Relaxed structures from a DFT study of the reaction Ge-H* + HfCl4 → Ge-HfCl3* + HCl (ligand exchange on a hydrogen-ended surface) on Ge(111), with one H on each top Ge atom

They can include metastable forms and reference structures, such as a clean host or a free molecule. Learned potentials proposed many of the starting structures, and made any amorphous part.

A slab (Ge54H18), relaxed in r2SCAN+rVV10 with the first 27 atoms held:
72
Lattice="11.9997 0 0 -5.9999 10.3921 0 0 0 27.5" pbc="T T F"
H 0 0 6
H 4 0 6
H 8 0 6
H -2 3.464 6
H 2 3.464 6
H 6 3.464 6
H -4 6.928 6
H 0 6.928 6
H 4 6.928 6
Ge 0 0 7.541
Ge 4 0 7.541
Ge 8 0 7.541
Ge -2 3.464 7.541
Ge 2 3.464 7.541
Ge 6 3.464 7.541
Ge -4 6.928 7.541
Ge 0 6.928 7.541
Ge 4 6.928 7.541
Ge 0 2.309 8.358
Ge 4 2.309 8.358
Ge 8 2.309 8.358
Ge -2 5.773 8.358
Ge 2 5.773 8.358
Ge 6 5.773 8.358
Ge -4 9.237 8.358
Ge 0 9.237 8.358
Ge 4 9.237 8.358
Ge 0.004 2.307 10.793
Ge 4.003 2.309 10.795
Ge 8.001 2.307 10.793
Ge -1.997 5.77 10.794
Ge 2.004 5.773 10.793
Ge 6.005 5.77 10.794
Ge -3.999 9.236 10.793
Ge 0.005 9.235 10.794
Ge 4.003 9.235 10.795
Ge 2.005 1.153 11.612
Ge 6.004 1.152 11.61
Ge 10.004 1.153 11.609
Ge 0.006 4.616 11.61
Ge 4.004 4.618 11.609
Ge 8.005 4.616 11.612
Ge -1.995 8.08 11.609
Ge 2.005 8.08 11.615
Ge 6.004 8.078 11.612
Ge 6.004 1.15 14.049
Ge 10.005 1.151 14.049
Ge 0.007 4.613 14.05
Ge -1.993 8.078 14.049
Ge 2.008 1.152 14.052
Ge 4.007 4.618 14.05
Ge 8.006 4.614 14.052
Ge 2.007 8.079 14.054
Ge 6.005 8.079 14.051
Ge -1.991 3.459 14.835
Ge 2.009 3.461 14.834
Ge 6.007 3.458 14.832
Ge -3.992 6.924 14.835
Ge 0.007 6.922 14.834
Ge 4.007 6.924 14.834
Ge -5.992 10.389 14.83
Ge -1.993 10.386 14.837
Ge 2.006 10.389 14.831
H -1.988 3.457 16.377
H 2.009 3.46 16.376
H 6.01 3.458 16.374
H -3.988 6.923 16.377
H 0.008 6.92 16.375
H 4.014 6.923 16.377
H -5.988 10.389 16.371
H -1.988 10.381 16.379
H 2.002 10.39 16.374

A slab (Cl4Ge54H18Hf), relaxed in r2SCAN+rVV10 with the first 27 atoms held:
77
Lattice="11.9997 0 0 -5.9999 10.3921 0 0 0 27.5" pbc="T T F"
H 0 0 6
H 4 0 6
H 8 0 6
H -2 3.464 6
H 2 3.464 6
H 6 3.464 6
H -4 6.928 6
H 0 6.928 6
H 4 6.928 6
Ge 0 0 7.541
Ge 4 0 7.541
Ge 8 0 7.541
Ge -2 3.464 7.541
Ge 2 3.464 7.541
Ge 6 3.464 7.541
Ge -4 6.928 7.541
Ge 0 6.928 7.541
Ge 4 6.928 7.541
Ge 0 2.309 8.358
Ge 4 2.309 8.358
Ge 8 2.309 8.358
Ge -2 5.773 8.358
Ge 2 5.773 8.358
Ge 6 5.773 8.358
Ge -4 9.237 8.358
Ge 0 9.237 8.358
Ge 4 9.237 8.358
Ge 0.001 2.307 10.791
Ge 4.003 2.306 10.791
Ge 8.002 2.31 10.794
Ge -2.001 5.773 10.8
Ge 2.002 5.772 10.791
Ge 6.003 5.773 10.799
Ge -3.999 9.232 10.799
Ge -0.001 9.234 10.794
Ge 4.003 9.235 10.794
Ge 2.003 1.152 11.603
Ge 6.004 1.151 11.605
Ge 10.002 1.152 11.605
Ge 0.004 4.616 11.603
Ge 4.003 4.615 11.603
Ge 8.003 4.616 11.628
Ge -1.997 8.08 11.629
Ge 2.002 8.081 11.604
Ge 6.002 8.081 11.628
Ge 10.001 1.15 14.04
Ge 2.003 1.154 14.037
Ge 6.005 1.151 14.04
Ge 0.008 4.613 14.037
Ge 4.001 4.613 14.037
Ge 2.003 8.082 14.039
Ge 8.004 4.592 14.08
Ge -1.976 8.09 14.081
Ge 5.983 8.091 14.08
Ge 0.005 0.016 14.839
Ge 4.003 0.016 14.837
Ge -1.976 3.45 14.838
Ge 2.006 3.459 14.825
Ge 5.986 3.451 14.838
Ge -3.996 6.924 14.796
Ge 0.023 6.912 14.838
Ge 3.987 6.913 14.838
Ge 2.004 10.388 14.831
H 0.008 0.058 16.376
H 4.005 0.06 16.374
H -1.935 3.426 16.375
H 5.95 3.428 16.375
H 2.007 3.458 16.366
H -3.995 6.923 16.368
H 0.065 6.888 16.375
H 3.95 6.889 16.374
H 2.006 10.386 16.372
Cl 8.006 4.66 18.199
Cl -2.036 8.052 18.198
Cl 6.047 8.053 18.198
Hf -3.995 6.922 18.707
Cl -3.996 6.923 21.01

A slab (Cl4Ge54H18Hf), relaxed in r2SCAN+rVV10 with the first 27 atoms held:
77
Lattice="11.9997 0 0 -5.9999 10.3921 0 0 0 27.5" pbc="T T F"
H 0 0 6
H 4 0 6
H 8 0 6
H -2 3.464 6
H 2 3.464 6
H 6 3.464 6
H -4 6.928 6
H 0 6.928 6
H 4 6.928 6
Ge 0 0 7.541
Ge 4 0 7.541
Ge 8 0 7.541
Ge -2 3.464 7.541
Ge 2 3.464 7.541
Ge 6 3.464 7.541
Ge -4 6.928 7.541
Ge 0 6.928 7.541
Ge 4 6.928 7.541
Ge 0 2.309 8.358
Ge 4 2.309 8.358
Ge 8 2.309 8.358
Ge -2 5.773 8.358
Ge 2 5.773 8.358
Ge 6 5.773 8.358
Ge -4 9.237 8.358
Ge 0 9.237 8.358
Ge 4 9.237 8.358
Ge 0.002 2.308 10.792
Ge 4.002 2.308 10.795
Ge 8.002 2.308 10.792
Ge -1.997 5.773 10.796
Ge 2.003 5.772 10.795
Ge 6.002 5.772 10.795
Ge -3.996 9.236 10.796
Ge 0.001 9.236 10.796
Ge 4.002 9.236 10.792
Ge 2.003 1.153 11.609
Ge 6.005 1.153 11.609
Ge 10.004 1.153 11.606
Ge 0.004 4.615 11.609
Ge 4.004 4.617 11.613
Ge 8.004 4.615 11.609
Ge -1.996 8.081 11.622
Ge 2.005 8.082 11.609
Ge 6.003 8.082 11.609
Ge 2.003 1.153 14.048
Ge 6.008 1.153 14.048
Ge 10.006 1.152 14.043
Ge 0.006 4.612 14.048
Ge 8.006 4.613 14.048
Ge 2.008 8.082 14.048
Ge 6.003 8.082 14.048
Ge 4.006 4.616 14.053
Ge -1.994 8.08 14.068
Ge 4.007 0.005 14.829
Ge -1.993 3.458 14.832
Ge 2.007 3.46 14.834
Ge 6.008 3.46 14.834
Ge 0.016 6.92 14.829
Ge 4.007 6.925 14.834
Ge 7.999 6.92 14.829
Ge -5.995 10.39 14.831
Ge 2.01 10.39 14.831
H 4.009 0.036 16.369
H 8.022 0.003 16.373
H 11.996 0.003 16.373
H 10.009 3.444 16.373
H 2.006 3.457 16.376
H 6.013 3.457 16.376
H 0.046 6.902 16.368
H 4.01 6.927 16.376
H 7.973 6.902 16.368
Cl -1.989 5.901 18.559
Cl -3.873 9.162 18.563
Cl -0.108 9.164 18.562
Hf -1.989 8.074 19.32
Cl -1.987 8.071 21.62

A slab (Cl4Ge54H18Hf), relaxed in r2SCAN+rVV10 with the first 27 atoms held:
77
Lattice="11.9997 0 0 -5.9999 10.3921 0 0 0 27.5" pbc="T T F"
H 0 0 6
H 4 0 6
H 8 0 6
H -2 3.464 6
H 2 3.464 6
H 6 3.464 6
H -4 6.928 6
H 0 6.928 6
H 4 6.928 6
Ge 0 0 7.541
Ge 4 0 7.541
Ge 8 0 7.541
Ge -2 3.464 7.541
Ge 2 3.464 7.541
Ge 6 3.464 7.541
Ge -4 6.928 7.541
Ge 0 6.928 7.541
Ge 4 6.928 7.541
Ge 0 2.309 8.358
Ge 4 2.309 8.358
Ge 8 2.309 8.358
Ge -2 5.773 8.358
Ge 2 5.773 8.358
Ge 6 5.773 8.358
Ge -4 9.237 8.358
Ge 0 9.237 8.358
Ge 4 9.237 8.358
Ge 0.005 2.309 10.795
Ge 3.999 2.31 10.795
Ge 8.002 2.31 10.789
Ge -1.997 5.771 10.799
Ge 2.002 5.769 10.795
Ge 6.002 5.771 10.799
Ge -3.998 9.237 10.799
Ge 0.001 9.235 10.789
Ge 4.004 9.235 10.79
Ge 2.004 1.152 11.621
Ge 6.004 1.152 11.592
Ge 10.003 1.152 11.593
Ge 0.004 4.616 11.62
Ge 4.004 4.616 11.62
Ge 8.004 4.616 11.619
Ge -1.996 8.08 11.618
Ge 2.004 8.081 11.594
Ge 6.004 8.08 11.619
Ge 6.009 1.149 14.022
Ge 10 1.149 14.023
Ge 2.004 8.085 14.024
Ge 2.004 1.151 14.065
Ge 0.007 4.615 14.064
Ge 4.005 4.616 14.065
Ge 8.005 4.59 14.067
Ge -1.973 8.091 14.067
Ge 5.982 8.092 14.067
Ge -0.007 0.012 14.838
Ge 4.019 0.011 14.836
Ge -1.985 3.441 14.837
Ge 6 3.441 14.837
Ge 2.007 3.46 14.848
Ge -3.994 6.924 14.776
Ge 0.026 6.926 14.838
Ge 3.986 6.928 14.837
Ge 2.005 10.389 14.814
H -3.991 6.921 16.346
H 4.075 0.035 16.372
H 11.943 0.034 16.374
H 6.006 3.383 16.373
H 10.013 3.384 16.373
H 2.008 3.459 16.389
H 0.073 6.956 16.374
H 3.943 6.958 16.373
H 2.008 10.389 16.355
Cl -3.989 9.187 18.145
Cl -2.033 5.789 18.156
Cl 6.048 5.791 18.155
Hf -3.992 6.925 18.657
Cl -3.993 6.933 20.96

A slab (Cl3Ge54H17Hf), relaxed in r2SCAN+rVV10 with the first 27 atoms held:
75
Lattice="11.9997 0 0 -5.9999 10.3921 0 0 0 27.5" pbc="T T F"
H 0 0 6
H 4 0 6
H 8 0 6
H -2 3.464 6
H 2 3.464 6
H 6 3.464 6
H -4 6.928 6
H 0 6.928 6
H 4 6.928 6
Ge 0 0 7.541
Ge 4 0 7.541
Ge 8 0 7.541
Ge -2 3.464 7.541
Ge 2 3.464 7.541
Ge 6 3.464 7.541
Ge -4 6.928 7.541
Ge 0 6.928 7.541
Ge 4 6.928 7.541
Ge 0 2.309 8.358
Ge 4 2.309 8.358
Ge 8 2.309 8.358
Ge -2 5.773 8.358
Ge 2 5.773 8.358
Ge 6 5.773 8.358
Ge -4 9.237 8.358
Ge 0 9.237 8.358
Ge 4 9.237 8.358
Ge 0.004 2.309 10.794
Ge 3.999 2.309 10.794
Ge 8.002 2.312 10.792
Ge -1.997 5.771 10.797
Ge 2.002 5.769 10.794
Ge 6.001 5.771 10.797
Ge -3.997 9.237 10.797
Ge -0.002 9.234 10.792
Ge 4.006 9.234 10.792
Ge 2.003 1.152 11.619
Ge 6.004 1.152 11.594
Ge 10.002 1.152 11.595
Ge 0.003 4.616 11.62
Ge 4.003 4.616 11.619
Ge 8.003 4.622 11.619
Ge -2.001 8.077 11.62
Ge 2.004 8.081 11.594
Ge 6.008 8.078 11.619
Ge 6.008 1.149 14.025
Ge 10.001 1.149 14.025
Ge 2.005 8.083 14.025
Ge 2.004 1.15 14.062
Ge 0.004 4.615 14.063
Ge 4.005 4.615 14.062
Ge 8.004 4.627 14.068
Ge -2.005 8.073 14.068
Ge 6.014 8.074 14.067
Ge 4.016 0 14.827
Ge 11.994 0.001 14.828
Ge 6.007 3.448 14.828
Ge 10.004 3.449 14.828
Ge 2.006 3.459 14.844
Ge 0.015 6.931 14.828
Ge 3.996 6.931 14.828
Ge 2.006 10.388 14.814
Ge -3.995 6.924 14.947
H 4.057 0.024 16.366
H 11.957 0.025 16.368
H 6.006 3.4 16.367
H 10.008 3.402 16.368
H 2.008 3.458 16.386
H 0.059 6.951 16.367
H 3.958 6.95 16.367
H 2.008 10.387 16.356
Hf -3.995 6.924 17.632
Cl -2.078 5.829 18.274
Cl 6.099 5.813 18.279
Cl -4.005 9.131 18.278

A slab (Cl3Ge54H17Hf), relaxed in r2SCAN+rVV10 with the first 27 atoms held:
75
Lattice="11.9997 0 0 -5.9999 10.3921 0 0 0 27.5" pbc="T T F"
H 0 0 6
H 4 0 6
H 8 0 6
H -2 3.464 6
H 2 3.464 6
H 6 3.464 6
H -4 6.928 6
H 0 6.928 6
H 4 6.928 6
Ge 0 0 7.541
Ge 4 0 7.541
Ge 8 0 7.541
Ge -2 3.464 7.541
Ge 2 3.464 7.541
Ge 6 3.464 7.541
Ge -4 6.928 7.541
Ge 0 6.928 7.541
Ge 4 6.928 7.541
Ge 0 2.309 8.358
Ge 4 2.309 8.358
Ge 8 2.309 8.358
Ge -2 5.773 8.358
Ge 2 5.773 8.358
Ge 6 5.773 8.358
Ge -4 9.237 8.358
Ge 0 9.237 8.358
Ge 4 9.237 8.358
Ge 0.005 2.309 10.795
Ge 3.999 2.31 10.795
Ge 8.002 2.312 10.792
Ge -1.997 5.771 10.797
Ge 2.002 5.769 10.795
Ge 6.002 5.771 10.797
Ge -3.998 9.237 10.797
Ge -0.001 9.234 10.792
Ge 4.006 9.233 10.793
Ge 2.004 1.153 11.619
Ge 6.004 1.152 11.594
Ge 10.002 1.152 11.595
Ge 0.004 4.616 11.619
Ge 4.004 4.616 11.618
Ge 8.004 4.621 11.619
Ge -2 8.077 11.618
Ge 2.004 8.081 11.595
Ge 6.008 8.077 11.619
Ge 6.009 1.149 14.024
Ge 10.001 1.149 14.026
Ge 2.005 8.084 14.026
Ge 2.004 1.151 14.063
Ge 0.005 4.616 14.062
Ge 4.006 4.616 14.062
Ge 8.005 4.626 14.067
Ge -2.004 8.073 14.066
Ge 6.015 8.074 14.067
Ge 4.017 0 14.827
Ge 11.995 0.001 14.829
Ge 6.008 3.448 14.827
Ge 10.005 3.449 14.828
Ge 2.007 3.46 14.843
Ge 0.016 6.931 14.828
Ge 3.997 6.931 14.828
Ge 2.006 10.389 14.815
Ge -3.993 6.924 14.944
H 4.059 0.023 16.366
H 11.958 0.025 16.368
H 6.007 3.399 16.367
H 10.01 3.403 16.368
H 2.008 3.46 16.386
H 3.959 6.949 16.368
H 0.058 6.95 16.367
H 2.008 10.388 16.357
Hf -3.989 6.921 17.631
Cl -2.075 5.824 18.278
Cl 6.103 5.81 18.271
Cl -4 9.129 18.274

A slab (Cl3Ge54H17Hf), relaxed in r2SCAN+rVV10 with the first 27 atoms held:
75
Lattice="11.9997 0 0 -5.9999 10.3921 0 0 0 27.5" pbc="T T F"
H 0 0 6
H 4 0 6
H 8 0 6
H -2 3.464 6
H 2 3.464 6
H 6 3.464 6
H -4 6.928 6
H 0 6.928 6
H 4 6.928 6
Ge 0 0 7.541
Ge 4 0 7.541
Ge 8 0 7.541
Ge -2 3.464 7.541
Ge 2 3.464 7.541
Ge 6 3.464 7.541
Ge -4 6.928 7.541
Ge 0 6.928 7.541
Ge 4 6.928 7.541
Ge 0 2.309 8.358
Ge 4 2.309 8.358
Ge 8 2.309 8.358
Ge -2 5.773 8.358
Ge 2 5.773 8.358
Ge 6 5.773 8.358
Ge -4 9.237 8.358
Ge 0 9.237 8.358
Ge 4 9.237 8.358
Ge 0.005 2.31 10.794
Ge 3.999 2.31 10.794
Ge 8.002 2.312 10.792
Ge -1.997 5.771 10.797
Ge 2.002 5.769 10.794
Ge 6.001 5.771 10.797
Ge -3.997 9.237 10.797
Ge -0.001 9.234 10.792
Ge 4.007 9.234 10.792
Ge 2.004 1.153 11.619
Ge 6.004 1.152 11.594
Ge 10.002 1.152 11.594
Ge 0.004 4.617 11.619
Ge 4.003 4.617 11.619
Ge 8.004 4.621 11.619
Ge -2 8.078 11.619
Ge 2.004 8.082 11.595
Ge 6.009 8.078 11.618
Ge 6.009 1.149 14.024
Ge 10.001 1.15 14.025
Ge 2.006 8.084 14.025
Ge 2.005 1.151 14.062
Ge 0.005 4.616 14.062
Ge 4.006 4.616 14.062
Ge 8.004 4.627 14.067
Ge -2.004 8.074 14.067
Ge 6.015 8.075 14.067
Ge 4.017 0.001 14.828
Ge 11.995 0.002 14.828
Ge 6.008 3.448 14.827
Ge 10.005 3.449 14.828
Ge 2.007 3.46 14.843
Ge 0.016 6.932 14.828
Ge 3.998 6.931 14.828
Ge 2.007 10.388 14.814
Ge -3.994 6.925 14.944
H 4.058 0.025 16.368
H 11.957 0.027 16.367
H 6.006 3.399 16.366
H 10.009 3.403 16.367
H 2.009 3.459 16.385
H 0.06 6.951 16.367
H 3.961 6.95 16.368
H 2.009 10.388 16.356
Hf -3.989 6.924 17.631
Cl -2.068 5.838 18.279
Cl 6.108 5.806 18.276
Cl -4.009 9.132 18.269
